Relaxed structures from a DFT study of these cases:
- a 2-atom Rh cluster on bare TiC(100)
- a single Rh adatom on bare TiC(100)
- a 3-atom Rh cluster on bare TiC(100)
- a 4-atom Rh cluster on bare TiC(100)
- a 5-atom Rh cluster on bare TiC(100)
- a 6-atom Rh cluster on bare TiC(100)

They can include metastable forms and reference structures, such as a clean host or a free molecule. Learned potentials proposed many of the starting structures, and made any amorphous part.

A slab (C52Rh6Ti52), relaxed in RPBE with the first 52 atoms held:
110
Lattice="11.0156 0 0 0 11.0156 0 0 0 25" pbc="T T F"
C 0 0 2
Ti 2.118 0.424 2
C 4.237 0.847 2
Ti 6.355 1.271 2
C 8.474 1.695 2
Ti 10.592 2.118 2
C 1.695 2.542 2
Ti 3.813 2.966 2
C 5.932 3.389 2
Ti 8.05 3.813 2
C 10.168 4.237 2
Ti 1.271 4.66 2
C 3.389 5.084 2
Ti 5.508 5.508 2
C 7.626 5.932 2
Ti 9.745 6.355 2
C 0.847 6.779 2
Ti 2.966 7.202 2
C 5.084 7.626 2
Ti 7.202 8.05 2
C 9.321 8.474 2
Ti 0.424 8.897 2
C 2.542 9.321 2
Ti 4.66 9.745 2
C 6.779 10.168 2
Ti 8.897 10.592 2
Ti 0 0 4.16
C 2.118 0.424 4.16
Ti 4.237 0.847 4.16
C 6.355 1.271 4.16
Ti 8.474 1.695 4.16
C 10.592 2.118 4.16
Ti 1.695 2.542 4.16
C 3.813 2.966 4.16
Ti 5.932 3.389 4.16
C 8.05 3.813 4.16
Ti 10.168 4.237 4.16
C 1.271 4.66 4.16
Ti 3.389 5.084 4.16
C 5.508 5.508 4.16
Ti 7.626 5.932 4.16
C 9.745 6.355 4.16
Ti 0.847 6.779 4.16
C 2.966 7.202 4.16
Ti 5.084 7.626 4.16
C 7.202 8.05 4.16
Ti 9.321 8.474 4.16
C 0.424 8.897 4.16
Ti 2.542 9.321 4.16
C 4.66 9.745 4.16
Ti 6.779 10.168 4.16
C 8.897 10.592 4.16
Ti 2.112 0.415 6.334
C 4.243 0.845 6.321
Ti 6.358 1.273 6.339
Ti 10.589 2.117 6.339
C 1.688 2.545 6.322
Ti 3.819 2.974 6.334
Ti 8.051 3.814 6.314
Ti 1.27 4.663 6.34
C 3.393 5.094 6.348
Ti 5.514 5.516 6.306
C 7.627 5.937 6.337
Ti 9.743 6.357 6.309
Ti 2.966 7.202 6.312
Ti 7.204 8.048 6.309
C 9.32 8.468 6.337
Ti 0.418 8.889 6.306
C 2.539 9.311 6.348
Ti 4.661 9.742 6.34
Ti 8.896 10.591 6.314
C 8.474 1.695 6.368
C 5.941 3.4 6.35
C 10.163 4.24 6.356
C 0.845 6.777 6.35
C 5.086 7.628 6.35
C 6.784 10.165 6.357
C 11.006 11.005 6.35
Ti 4.24 0.846 8.438
Ti 1.691 2.543 8.438
Ti 7.634 5.952 8.438
Ti 9.313 8.453 8.438
C 2.105 0.402 8.494
Ti 8.474 1.695 8.48
C 3.826 2.988 8.494
Ti 5.975 3.463 8.462
Ti 10.112 4.284 8.459
Ti 3.431 5.146 8.457
Ti 0.829 6.801 8.457
Ti 5.102 7.604 8.457
Ti 2.5 9.258 8.457
Ti 6.835 10.121 8.459
Ti 10.972 10.942 8.462
C 6.384 1.279 8.586
C 10.563 2.111 8.586
C 8.046 3.845 8.58
C 1.263 4.682 8.582
C 5.52 5.535 8.566
C 9.733 6.355 8.576
C 2.966 7.202 8.578
C 7.214 8.05 8.576
C 0.411 8.87 8.566
C 4.669 9.723 8.582
C 8.901 10.56 8.58
Rh 2.228 0.589 10.419
Rh 3.703 2.801 10.419
Rh 5.883 1.316 10.475
Rh 0.048 2.074 10.475
Rh 1.496 4.248 10.474
Rh 4.436 10.157 10.474

A slab (C52Rh6Ti52), relaxed in PBEsol with the first 52 atoms held:
110
Lattice="11.0156 0 0 0 11.0156 0 0 0 25" pbc="T T F"
C 0 0 2
Ti 2.118 0.424 2
C 4.237 0.847 2
Ti 6.355 1.271 2
C 8.474 1.695 2
Ti 10.592 2.118 2
C 1.695 2.542 2
Ti 3.813 2.966 2
C 5.932 3.389 2
Ti 8.05 3.813 2
C 10.168 4.237 2
Ti 1.271 4.66 2
C 3.389 5.084 2
Ti 5.508 5.508 2
C 7.626 5.932 2
Ti 9.745 6.355 2
C 0.847 6.779 2
Ti 2.966 7.202 2
C 5.084 7.626 2
Ti 7.202 8.05 2
C 9.321 8.474 2
Ti 0.424 8.897 2
C 2.542 9.321 2
Ti 4.66 9.745 2
C 6.779 10.168 2
Ti 8.897 10.592 2
Ti 0 0 4.16
C 2.118 0.424 4.16
Ti 4.237 0.847 4.16
C 6.355 1.271 4.16
Ti 8.474 1.695 4.16
C 10.592 2.118 4.16
Ti 1.695 2.542 4.16
C 3.813 2.966 4.16
Ti 5.932 3.389 4.16
C 8.05 3.813 4.16
Ti 10.168 4.237 4.16
C 1.271 4.66 4.16
Ti 3.389 5.084 4.16
C 5.508 5.508 4.16
Ti 7.626 5.932 4.16
C 9.745 6.355 4.16
Ti 0.847 6.779 4.16
C 2.966 7.202 4.16
Ti 5.084 7.626 4.16
C 7.202 8.05 4.16
Ti 9.321 8.474 4.16
C 0.424 8.897 4.16
Ti 2.542 9.321 4.16
C 4.66 9.745 4.16
Ti 6.779 10.168 4.16
C 8.897 10.592 4.16
Ti 2.11 0.412 6.278
C 4.244 0.845 6.258
Ti 6.36 1.273 6.291
C 8.474 1.695 6.316
Ti 10.587 2.116 6.291
C 1.687 2.545 6.258
Ti 3.822 2.978 6.278
C 5.942 3.402 6.298
Ti 8.05 3.815 6.269
C 10.161 4.241 6.304
Ti 1.27 4.666 6.291
C 3.394 5.097 6.296
Ti 5.514 5.517 6.262
C 7.627 5.938 6.286
Ti 9.743 6.358 6.264
C 0.845 6.777 6.299
Ti 2.966 7.202 6.268
C 5.087 7.628 6.299
Ti 7.204 8.048 6.264
C 9.32 8.468 6.286
Ti 0.417 8.888 6.262
C 2.538 9.308 6.296
Ti 4.662 9.739 6.291
C 6.786 10.164 6.304
Ti 8.897 10.59 6.269
C 11.005 11.003 6.298
Ti 4.236 0.849 8.32
Ti 1.696 2.541 8.32
Ti 7.633 5.952 8.345
Ti 9.313 8.453 8.345
C 2.104 0.401 8.379
Ti 8.473 1.695 8.388
C 3.827 2.989 8.379
Ti 5.975 3.463 8.37
Ti 10.112 4.283 8.365
Ti 3.431 5.146 8.366
Ti 0.83 6.8 8.366
Ti 5.102 7.605 8.366
Ti 2.5 9.259 8.366
Ti 6.835 10.122 8.365
Ti 10.972 10.942 8.37
C 6.385 1.278 8.473
C 10.562 2.111 8.473
C 8.046 3.846 8.476
C 1.262 4.682 8.469
C 5.519 5.535 8.464
C 9.733 6.354 8.471
C 2.966 7.202 8.475
C 7.214 8.052 8.472
C 0.412 8.87 8.464
C 4.67 9.723 8.469
C 8.901 10.559 8.476
Rh 2.249 0.618 10.265
Rh 5.822 1.322 10.31
Rh 0.11 2.067 10.31
Rh 3.683 2.771 10.265
Rh 1.523 4.193 10.309
Rh 4.408 10.212 10.309

A slab (C52Rh6Ti52, net moment 2.3 μB), relaxed in RPBE with the first 52 atoms held:
110
Lattice="11.0156 0 0 0 11.0156 0 0 0 25" pbc="T T F"
C 0 0 2
Ti 2.118 0.424 2
C 4.237 0.847 2
Ti 6.355 1.271 2
C 8.474 1.695 2
Ti 10.592 2.118 2
C 1.695 2.542 2
Ti 3.813 2.966 2
C 5.932 3.389 2
Ti 8.05 3.813 2
C 10.168 4.237 2
Ti 1.271 4.66 2
C 3.389 5.084 2
Ti 5.508 5.508 2
C 7.626 5.932 2
Ti 9.745 6.355 2
C 0.847 6.779 2
Ti 2.966 7.202 2
C 5.084 7.626 2
Ti 7.202 8.05 2
C 9.321 8.474 2
Ti 0.424 8.897 2
C 2.542 9.321 2
Ti 4.66 9.745 2
C 6.779 10.168 2
Ti 8.897 10.592 2
Ti 0 0 4.16
C 2.118 0.424 4.16
Ti 4.237 0.847 4.16
C 6.355 1.271 4.16
Ti 8.474 1.695 4.16
C 10.592 2.118 4.16
Ti 1.695 2.542 4.16
C 3.813 2.966 4.16
Ti 5.932 3.389 4.16
C 8.05 3.813 4.16
Ti 10.168 4.237 4.16
C 1.271 4.66 4.16
Ti 3.389 5.084 4.16
C 5.508 5.508 4.16
Ti 7.626 5.932 4.16
C 9.745 6.355 4.16
Ti 0.847 6.779 4.16
C 2.966 7.202 4.16
Ti 5.084 7.626 4.16
C 7.202 8.05 4.16
Ti 9.321 8.474 4.16
C 0.424 8.897 4.16
Ti 2.542 9.321 4.16
C 4.66 9.745 4.16
Ti 6.779 10.168 4.16
C 8.897 10.592 4.16
Ti 2.113 0.416 6.346
C 4.245 0.838 6.337
Ti 6.353 1.272 6.347
C 1.692 2.541 6.334
Ti 8.049 3.817 6.321
C 3.397 5.096 6.343
Ti 5.507 5.51 6.315
C 7.627 5.936 6.339
Ti 9.745 6.356 6.313
C 0.845 6.783 6.348
Ti 2.967 7.202 6.313
C 5.086 7.624 6.335
Ti 7.204 8.049 6.307
C 9.319 8.473 6.339
Ti 0.421 8.896 6.317
C 2.542 9.313 6.344
Ti 4.662 9.744 6.315
C 6.781 10.165 6.35
Ti 8.897 10.591 6.322
C 11.008 11.003 6.35
C 8.468 1.694 6.369
Ti 10.591 2.118 6.353
Ti 3.818 2.966 6.353
C 5.939 3.396 6.351
C 10.16 4.245 6.351
Ti 1.274 4.664 6.351
Ti 7.627 5.956 8.439
Ti 5.096 7.633 8.435
Ti 9.312 8.461 8.441
C 2.124 0.38 8.512
Ti 4.242 0.779 8.476
Ti 8.481 1.695 8.477
C 10.559 2.11 8.525
Ti 1.691 2.54 8.454
C 3.832 2.986 8.492
Ti 5.974 3.455 8.49
Ti 10.122 4.281 8.478
C 1.266 4.692 8.52
Ti 3.425 5.15 8.478
Ti 0.836 6.812 8.458
Ti 2.551 9.275 8.453
Ti 6.789 10.114 8.455
Ti 10.981 10.952 8.489
C 6.374 1.26 8.582
C 8.055 3.849 8.567
C 5.526 5.534 8.563
C 9.733 6.363 8.568
C 2.979 7.213 8.562
C 7.205 8.055 8.559
C 0.409 8.877 8.568
C 4.666 9.71 8.551
C 8.891 10.566 8.583
Rh 3.73 2.837 10.424
Rh 1.495 4.412 10.438
Rh 2.152 0.646 10.46
Rh 5.923 1.45 10.45
Rh 10.935 2.092 10.455
Rh 1.808 2.554 12.136

A slab (C52Rh6Ti52, net moment 1 μB), relaxed in PBEsol with the first 52 atoms held:
110
Lattice="11.0156 0 0 0 11.0156 0 0 0 25" pbc="T T F"
C 0 0 2
Ti 2.118 0.424 2
C 4.237 0.847 2
Ti 6.355 1.271 2
C 8.474 1.695 2
Ti 10.592 2.118 2
C 1.695 2.542 2
Ti 3.813 2.966 2
C 5.932 3.389 2
Ti 8.05 3.813 2
C 10.168 4.237 2
Ti 1.271 4.66 2
C 3.389 5.084 2
Ti 5.508 5.508 2
C 7.626 5.932 2
Ti 9.745 6.355 2
C 0.847 6.779 2
Ti 2.966 7.202 2
C 5.084 7.626 2
Ti 7.202 8.05 2
C 9.321 8.474 2
Ti 0.424 8.897 2
C 2.542 9.321 2
Ti 4.66 9.745 2
C 6.779 10.168 2
Ti 8.897 10.592 2
Ti 0 0 4.16
C 2.118 0.424 4.16
Ti 4.237 0.847 4.16
C 6.355 1.271 4.16
Ti 8.474 1.695 4.16
C 10.592 2.118 4.16
Ti 1.695 2.542 4.16
C 3.813 2.966 4.16
Ti 5.932 3.389 4.16
C 8.05 3.813 4.16
Ti 10.168 4.237 4.16
C 1.271 4.66 4.16
Ti 3.389 5.084 4.16
C 5.508 5.508 4.16
Ti 7.626 5.932 4.16
C 9.745 6.355 4.16
Ti 0.847 6.779 4.16
C 2.966 7.202 4.16
Ti 5.084 7.626 4.16
C 7.202 8.05 4.16
Ti 9.321 8.474 4.16
C 0.424 8.897 4.16
Ti 2.542 9.321 4.16
C 4.66 9.745 4.16
Ti 6.779 10.168 4.16
C 8.897 10.592 4.16
Ti 2.112 0.412 6.291
C 4.246 0.835 6.279
Ti 6.355 1.271 6.296
C 8.469 1.695 6.316
Ti 10.589 2.118 6.297
C 1.692 2.541 6.273
Ti 3.821 2.967 6.294
C 5.94 3.398 6.298
Ti 8.05 3.818 6.274
C 10.158 4.247 6.299
Ti 1.273 4.667 6.293
C 3.398 5.098 6.289
Ti 5.506 5.511 6.268
C 7.628 5.937 6.288
Ti 9.744 6.355 6.269
C 0.845 6.784 6.298
Ti 2.966 7.204 6.267
C 5.087 7.624 6.284
Ti 7.205 8.049 6.262
C 9.32 8.473 6.288
Ti 0.421 8.895 6.272
C 2.541 9.312 6.294
Ti 4.662 9.743 6.267
C 6.782 10.164 6.297
Ti 8.897 10.59 6.276
C 11.006 11.001 6.298
Ti 1.694 2.54 8.343
Ti 7.627 5.955 8.348
Ti 5.098 7.633 8.343
Ti 9.312 8.461 8.349
C 2.121 0.377 8.403
Ti 4.242 0.774 8.371
Ti 8.481 1.696 8.387
C 10.557 2.111 8.41
C 3.832 2.991 8.383
Ti 5.977 3.456 8.393
Ti 10.121 4.28 8.389
C 1.264 4.694 8.406
Ti 3.425 5.154 8.383
Ti 0.836 6.811 8.369
Ti 2.553 9.276 8.365
C 4.67 9.706 8.445
Ti 6.79 10.117 8.361
Ti 10.978 10.955 8.396
C 6.377 1.26 8.467
C 8.054 3.851 8.461
C 5.527 5.534 8.458
C 9.734 6.361 8.462
C 2.981 7.215 8.458
C 7.207 8.055 8.452
C 0.409 8.877 8.464
C 8.892 10.564 8.473
Rh 2.26 0.678 10.294
Rh 5.878 1.462 10.288
Rh 10.992 2.081 10.272
Rh 3.737 2.82 10.275
Rh 1.55 4.395 10.27
Rh 1.818 2.551 11.895
